Relaxed structures: amorphous Ge24Sb10Ga8Se44.7Te13.3

A learned potential made each cell by melting and quenching, and set its density. DFT then relaxed only the atoms.

A cell of the glass (Ga6Ge19Sb8Se36Te11), relaxed in r2SCAN-D3:
80
Lattice="13.3512 0 0 0 13.3512 0 0 0 13.3512" pbc="T T T"
Se 5.124 3.478 0.353
Se 6.399 9.713 0.434
Se 3.724 13.001 0.463
Se 3.984 6.71 0.663
Sb 10.372 6.71 0.783
Se 11.395 4.283 1.269
Te 7.738 5.953 1.468
Se 0.107 11.351 1.624
Te 9.896 10.922 1.674
Ga 10.169 0.202 1.788
Se 1.317 2.059 1.882
Ga 1.709 13.045 2.008
Se 8.331 1.722 2.296
Sb 1.14 8.477 2.65
Te 3.867 9.327 2.974
Se 11.241 7.642 3.109
Se 11.644 0.861 3.499
Te 4.515 1.554 3.59
Te 1.819 5.773 3.613
Se 6.305 11.843 3.744
Ga 12.799 12.104 3.863
Ge 6.862 0.759 4.11
Se 5.65 5.373 4.086
Ge 8.46 10.817 4.076
Se 9.147 4.612 4.375
Ga 4.011 7.05 4.541
Se 1.765 12.804 4.475
Ge 9.572 6.903 4.627
Ge 3.929 3.842 4.689
Te 7.489 8.419 4.754
Se 0.883 9.093 5.132
Ge 2.746 10.621 5.053
Se 11.656 10.837 5.532
Ge 9.797 12.434 5.564
Se 12.834 3.767 5.668
Ge 0.434 5.993 6.02
Se 7.615 1.654 6.259
Sb 10.499 4.18 6.591
Se 10.743 6.883 6.827
Te 4.083 7.585 7.156
Te 4.035 3.24 7.339
Ge 3.969 10.783 7.29
Se 3.965 13.328 7.273
Se 8.352 11.243 7.352
Se 13.244 0.943 7.585
Ge 2.568 5.458 7.552
Ge 11.183 13.097 7.656
Se 7.508 5.033 7.869
Ge 7.627 13.336 8.025
Se 1.548 10.606 8.097
Sb 8.54 7.169 8.495
Te 0.012 7.812 9.077
Ga 0.596 12.593 9.051
Ge 5.363 13.268 9.133
Se 9.532 1.282 9.173
Sb 5.434 4.16 9.783
Se 11.68 11.549 9.77
Ge 2.407 8.941 9.927
Te 2.63 4.809 10.251
Se 4.956 11.323 10.503
Se 1.698 0.409 10.765
Se 5.153 1.614 10.752
Ge 12.252 6.367 10.843
Se 9.872 6.594 10.879
Se 5.886 7.211 10.928
Ge 10.26 13.115 10.907
Se 12.557 3.893 11.045
Se 8.154 12.178 11.438
Ge 3.395 7.133 11.596
Ge 2.955 12.012 11.676
Te 8.277 3.484 11.82
Se 1.756 10.074 12.091
Ga 10.715 3.172 12.53
Sb 8.679 9.94 12.644
Se 11.33 0.775 12.887
Se 0.017 7.02 12.87
Sb 6.802 1.541 13.239
Sb 2.9 2.181 13.177
Ge 0.338 4.586 13.346
Ge 6.144 7.372 13.296

A cell of the glass (Ga6Ge19Sb8Se35Te10), relaxed in r2SCAN-D3:
78
Lattice="13.2248 0 0 0 13.2248 0 0 0 13.2248" pbc="T T T"
Te 5.99 2.166 0.013
Se 11.053 11.233 0.214
Ge 1.982 3.717 0.26
Se 9.986 7.23 0.318
Se 12.881 4.524 0.718
Ge 5.082 5.879 0.736
Ge 7.705 7.787 0.894
Se 0.629 0.963 0.98
Se 3.705 12.133 1.366
Se 7.444 10.055 1.471
Se 3.665 7.977 1.875
Ge 11.962 12.678 2.132
Sb 4.746 1.295 2.364
Ge 9.886 5.994 2.576
Se 0.202 10.67 2.601
Se 2.73 4.065 2.661
Se 7.368 6.244 2.666
Se 6.959 0.199 2.949
Ge 0.16 4.122 3.267
Ge 2.2 11.675 3.309
Ga 2.579 6.409 3.38
Ga 8.556 9.809 3.524
Se 10.429 8.267 3.581
Se 0.239 6.582 3.673
Se 9.667 11.825 4.217
Se 1.697 0.484 4.485
Se 9.075 2.444 4.871
Sb 3.565 9.982 4.936
Se 7.133 8.897 5.269
Sb 7.16 0.879 5.465
Se 4.959 2.339 5.568
Te 3.644 6.504 5.729
Ge 9.463 7.616 5.8
Te 11.167 5.351 6.167
Se 4.717 11.891 6.226
Se 1.263 10.104 6.262
Ge 10.404 11.177 6.358
Ge 1.062 12.495 6.431
Ge 1.076 6.906 6.457
Se 11.939 13.008 6.759
Ga 9.363 3.617 6.927
Ga 6.514 10.48 6.941
Se 11.073 9.082 7.047
Te 0.397 4.228 7.133
Te 7.254 5.266 7.061
Ge 5.572 3.395 7.607
Te 8.472 12.037 7.948
Se 1.754 0.343 8.406
Te 3.299 4.014 8.712
Se 10.292 2.449 8.8
Se 6.048 9.159 8.914
Se 6.799 1.984 9.111
Se 1.82 7.394 9.164
Ga 12.108 3.864 9.344
Sb 9.321 6.78 9.286
Ge 12.632 0.021 9.375
Sb 2.36 9.962 9.38
Ge 4.036 6.41 9.708
Sb 5.234 0.014 9.791
Ge 7.829 10.307 9.936
Te 12.901 10.467 10.052
Se 11.646 6.022 10.423
Se 8.099 5.068 10.676
Se 0.312 2.574 10.854
Se 9.459 9.007 10.913
Sb 3.776 1.86 11.554
Ge 10.12 12.737 11.583
Te 7.127 12.145 11.683
Se 3.379 9.763 11.857
Ge 10.008 4.963 12.214
Se 3.054 5.787 12.172
Se 6.165 7.409 12.411
Sb 2.158 12.791 12.54
Ga 12.288 2.379 12.893
Ge 0.181 10.502 12.857
Ge 2.379 7.948 13.036
Te 9.82 1.684 13.076
Se 0.077 8.022 13.203

A cell of the glass (Ga6Ge19Sb8Se35Te11), relaxed in r2SCAN-D3:
79
Lattice="13.2929 0 0 0 13.2929 0 0 0 13.2929" pbc="T T T"
Ge 3.9 1.542 0.015
Te 6.814 9.867 0.085
Ga 0.61 11.773 0.214
Ge 12.258 8.887 0.379
Te 12.656 4.712 0.471
Ge 3.871 11.495 0.489
Te 9.172 2.868 0.555
Sb 9.197 0.079 0.71
Sb 0.953 6.955 1.126
Se 6.627 13.148 1.315
Se 2.236 13.29 1.3
Te 9.957 7.537 1.406
Se 4.422 3.123 1.879
Se 12.585 10.747 1.91
Sb 0.889 3.037 2.157
Ge 7.58 8.518 2.213
Se 6.485 6.441 2.479
Ge 6.173 1.757 2.711
Te 11.986 1.57 3.077
Te 8.295 3.231 3.105
Ge 10.86 5.645 3.14
Se 3.237 8.504 3.069
Ge 4.075 10.727 3.122
Te 13.195 7.1 3.758
Ga 4.876 7.147 4.132
Ge 0.959 4.725 4.339
Sb 6.653 10.177 4.269
Se 5.396 0.665 4.735
Se 10.529 9.966 4.917
Se 9.23 0.105 5.044
Se 2.143 0.649 5.037
Te 3.503 4.993 5.24
Se 9.392 6.205 5.269
Ge 2.696 11.392 5.276
Sb 12.845 0.868 5.628
Se 0.398 10.838 5.729
Se 6.206 8.268 5.853
Ge 8.715 11.162 5.861
Ge 7.311 1.102 6.069
Sb 10.01 3.77 6.255
Ga 10.573 8.048 6.342
Se 7.176 3.466 6.378
Te 13.191 3.617 6.527
Se 12.597 7.03 6.978
Se 2.97 8.627 7.069
Ga 0.628 8.96 7.228
Se 4.233 11.77 7.269
Ga 2.834 0.486 7.363
Ge 3.301 6.368 7.585
Se 7.222 0.508 8.341
Se 3.805 2.451 8.259
Se 5.458 5.96 8.351
Se 9.438 8.492 8.444
Se 11.025 12.232 8.612
Sb 8.635 11.163 8.664
Ga 7.734 2.932 8.822
Se 9.938 3.849 8.815
Se 1.22 0.025 9.085
Se 1.683 5.588 9.106
Se 5.778 9.452 9.628
Se 0.138 9.568 9.603
Sb 3.446 10.757 9.737
Ge 11.258 8.621 10.039
Ge 4.276 4.635 10.145
Ge 2.899 1.329 10.18
Se 6.462 3.169 10.835
Se 11.838 6.534 10.868
Ge 0.945 7.346 10.859
Ge 10.913 12.248 10.984
Se 8.018 6.682 11.112
Te 4.704 12.865 11.134
Se 8.914 0.19 11.431
Ge 6.213 8.096 11.547
Se 10.13 10.064 11.614
Se 2.288 2.812 11.919
Se 12.645 0.031 12.133
Te 4.367 6.453 12.311
Ge 6.871 5.007 12.574
Se 2.157 10.092 12.638

A cell of the glass (Ga7Ge19Sb7Se35Te10), relaxed in r2SCAN-D3:
78
Lattice="13.21 0 0 0 13.21 0 0 0 13.21" pbc="T T T"
Ge 3.168 8.505 0.332
Ga 8.194 1.557 0.589
Se 7.625 3.953 0.576
Ga 2.126 5.188 0.636
Se 4.481 5.946 0.583
Se 11.809 10.425 0.706
Ge 5.303 2.885 0.775
Se 6.119 0.452 0.895
Ge 6.93 8.448 1.024
Se 1.052 7.322 1.21
Ge 10.199 9.037 1.614
Ge 11.533 1.897 1.786
Sb 1.926 1.235 1.867
Se 8.258 10.444 2.045
Se 11.781 4.218 2.052
Se 9.499 0.934 2.441
Se 2.324 3.725 2.546
Se 4.093 8.998 2.826
Ge 4.705 6.572 2.925
Ge 8.19 4.541 2.977
Se 7.07 6.909 3.124
Se 13.049 1.033 3.496
Te 3.779 13.039 3.465
Se 10.89 7.803 3.566
Se 0.663 10.546 3.623
Ge 12.878 3.621 4.273
Te 6.077 3.332 4.378
Ge 2.343 9.184 4.515
Ge 12.03 9.543 4.761
Sb 8.357 10.024 4.791
Se 10.557 11.373 4.846
Sb 3.82 5.081 5.027
Se 1.347 7.049 4.983
Se 10.63 3.295 5.302
Se 7.144 12.182 5.59
Ge 2.991 12.555 5.901
Se 3.41 10.195 6.354
Sb 7.842 4.559 6.453
Se 4.854 6.833 6.616
Se 0.948 0.144 6.761
Sb 10.57 1.268 6.863
Se 12.208 9.098 7.077
Se 4.505 0.458 7.366
Sb 1.058 7.588 7.584
Se 7.395 9.114 7.691
Te 8.087 2.176 7.888
Ge 7.465 11.515 7.897
Se 2.492 3.727 8.205
Te 12.861 4.976 8.168
Ge 5.691 5.1 8.179
Te 10.096 6.045 8.23
Ga 2.436 1.246 8.325
Te 9.956 11.749 8.767
Te 12.245 1.783 9.132
Se 4.283 10.15 9.655
Sb 8.84 8.794 9.838
Ge 5.881 12 9.885
Ge 8.932 4.385 10.034
Ge 1.881 10.972 10.134
Te 6.985 6.522 10.24
Ga 3.265 4.398 10.408
Se 3.144 6.818 10.356
Se 2.181 0.273 10.548
Se 12.611 7.88 10.714
Ga 12.834 5.49 10.839
Te 5.256 2.829 11.124
Ge 4.906 8.206 11.303
Ga 11.073 2.122 11.405
Se 7.417 10.699 11.407
Se 8.803 1.189 11.47
Ge 9.659 11.964 11.48
Ge 4.503 0.228 11.648
Se 10.848 4.515 11.841
Se 1.319 4.009 11.899
Se 1.781 10.619 12.647
Ga 0.041 8.898 12.759
Se 12.414 0.978 13.014
Te 9.17 7.406 13.157

A cell of the glass (Ga6Ge19Sb8Se35Te11), relaxed in r2SCAN-D3:
79
Lattice="13.2929 0 0 0 13.2929 0 0 0 13.2929" pbc="T T T"
Se 4.051 7.999 0.029
Ge 12.581 5.097 0.096
Se 2.985 0.541 0.212
Se 2.707 4.181 0.291
Se 8.005 3.396 0.391
Sb 5.308 1.94 0.478
Ge 3.915 11.479 0.637
Te 9.144 10.125 0.654
Se 10.275 6.313 0.811
Se 12.07 2.861 1.055
Se 6.398 12.964 1.138
Se 0.774 7.318 1.715
Ga 9.874 2.825 1.892
Te 6.983 7.182 2.121
Se 11.218 10.016 2.115
Ge 7.365 4.621 2.351
Ge 3.402 5.008 2.402
Ge 11.644 7.583 2.568
Te 9.733 0.29 2.735
Sb 4.241 7.595 2.652
Te 5.272 3.406 3.404
Se 0.995 10.036 3.397
Ge 7.078 0.471 3.528
Se 0.14 0.602 3.527
Se 9.244 4.281 3.729
Se 1.518 4.535 3.836
Se 3.701 12.629 3.924
Ge 2.218 2.136 4.101
Se 7.107 11.393 4.52
Ge 1.422 12.057 4.495
Ge 11.262 0.795 4.897
Ge 2.216 6.769 5.244
Ge 4.904 11.358 5.605
Se 4.75 6.909 5.657
Se 12.472 7.808 5.659
Ge 1.259 9.159 5.699
Sb 8.475 8.436 6.092
Te 10.981 11.786 6.065
Ge 4.566 1.435 6.228
Ge 10.456 2.895 6.211
Se 8.279 1.658 6.479
Se 1.919 1.761 6.577
Se 1.284 11.475 6.769
Te 8.172 5.803 6.92
Sb 8.385 12.413 6.896
Ge 12.498 5.775 7.022
Sb 4.316 9.073 6.981
Se 1.693 6.01 7.564
Se 5.05 12.729 7.571
Se 5.015 3.571 7.701
Ga 2.535 3.738 7.816
Se 10.399 8.979 7.765
Se 6.795 9.403 7.829
Te 11.897 1.89 8.232
Ge 9.057 6.059 9.335
Ge 11.503 6.493 9.425
Te 12.247 11.695 9.674
Se 1.963 0.036 9.942
Se 8.284 3.922 9.949
Ga 9.527 9.556 9.877
Ge 4.626 3.458 10.079
Se 2.275 3.323 10.191
Te 8.514 11.93 10.202
Sb 1.707 10.781 10.268
Sb 10.418 2.544 10.51
Se 7.977 7.805 10.808
Se 12.085 4.52 10.901
Se 5.808 1.568 10.961
Se 5.41 5.467 10.955
Se 11.562 8.502 10.98
Se 1.509 7.096 11.065
Ga 3.913 0.018 11.218
Te 4.879 10.957 11.392
Te 12.245 13.165 11.987
Ga 3.371 5.935 12.062
Ga 9.773 7.926 12.473
Sb 9.545 12.79 12.667
Se 1.118 10.651 12.898
Ge 1.65 8.355 13.076

A cell of the glass (Ga6Ge19Sb8Se35Te10), relaxed in r2SCAN-D3:
78
Lattice="13.2248 0 0 0 13.2248 0 0 0 13.2248" pbc="T T T"
Sb 0.208 2.43 0.022
Se 6.27 3.157 0.207
Se 4.787 8.026 0.264
Se 2.357 1.309 0.817
Ge 12.649 9.279 0.78
Se 8.236 7.171 1.227
Te 5.768 12.41 1.18
Ge 6.815 1.477 1.784
Te 3.081 5.077 1.997
Sb 9.555 1.503 2.126
Se 9.298 10.792 2.109
Se 11.799 7.476 2.287
Te 12.721 3.044 2.649
Te 9.325 4.154 2.747
Ga 9.621 8.479 2.701
Se 1.985 9.041 2.71
Sb 2.274 2.614 3.13
Se 12.698 11.983 3.295
Se 5.537 9.706 3.727
Se 5.676 2.155 3.758
Ge 0.491 7.572 4.047
Ge 10.502 11.554 3.966
Ga 7.173 3.973 4.254
Ge 3.381 9.427 4.532
Se 6.134 6.104 4.735
Se 9.07 8.014 5.002
Te 9.33 0.369 5.141
Sb 3.346 5.49 5.256
Se 2.711 11.61 5.4
Te 0.471 4.493 5.501
Ge 7.042 10.571 5.474
Ga 0.316 11.423 5.457
Ge 10.564 9.724 5.627
Se 12.844 9.118 6.021
Ge 10.263 5.119 6.294
Se 2.959 7.876 6.334
Se 8.088 3.626 6.516
Te 5.807 12.78 6.971
Ge 6.612 5.551 7.185
Se 12.952 13.003 7.221
Ge 10.636 12.785 7.326
Te 4.146 3.888 7.509
Se 6.471 9.207 7.491
Se 9.989 10.531 7.795
Sb 0.597 3.58 8.114
Sb 3.733 11.139 8.112
Se 11.124 3.486 8.156
Se 9.785 6.792 8.164
Ge 7.185 11.179 8.647
Se 0.927 6.04 8.853
Se 9.641 0.709 9.165
Se 2.451 13.158 9.326
Ga 3.126 5.391 9.481
Se 1.094 9.652 9.513
Se 4.591 7.243 9.64
Ge 9.943 5.023 9.669
Se 7.748 4.239 10.046
Se 6.637 0.758 10.434
Ge 12.573 7.772 10.543
Te 5.297 10.73 10.696
Ge 1.177 11.67 10.742
Ge 8.438 12.233 10.665
Ge 11.72 1.393 10.766
Se 7.752 7.966 11
Se 3.384 3.996 11.391
Se 12.228 12.312 11.418
Ge 3.134 9.032 11.553
Ga 7.751 2.504 11.718
Sb 5.78 6.281 11.723
Se 11.017 5.362 11.754
Sb 4.516 13.141 11.976
Se 10.916 9.227 12.178
Ga 9.595 7.244 12.43
Se 9.754 1.372 12.518
Te 1.076 7.299 12.656
Se 2.29 11.227 12.807
Ge 1.717 4.696 12.989
Ge 7.001 9.211 13.223
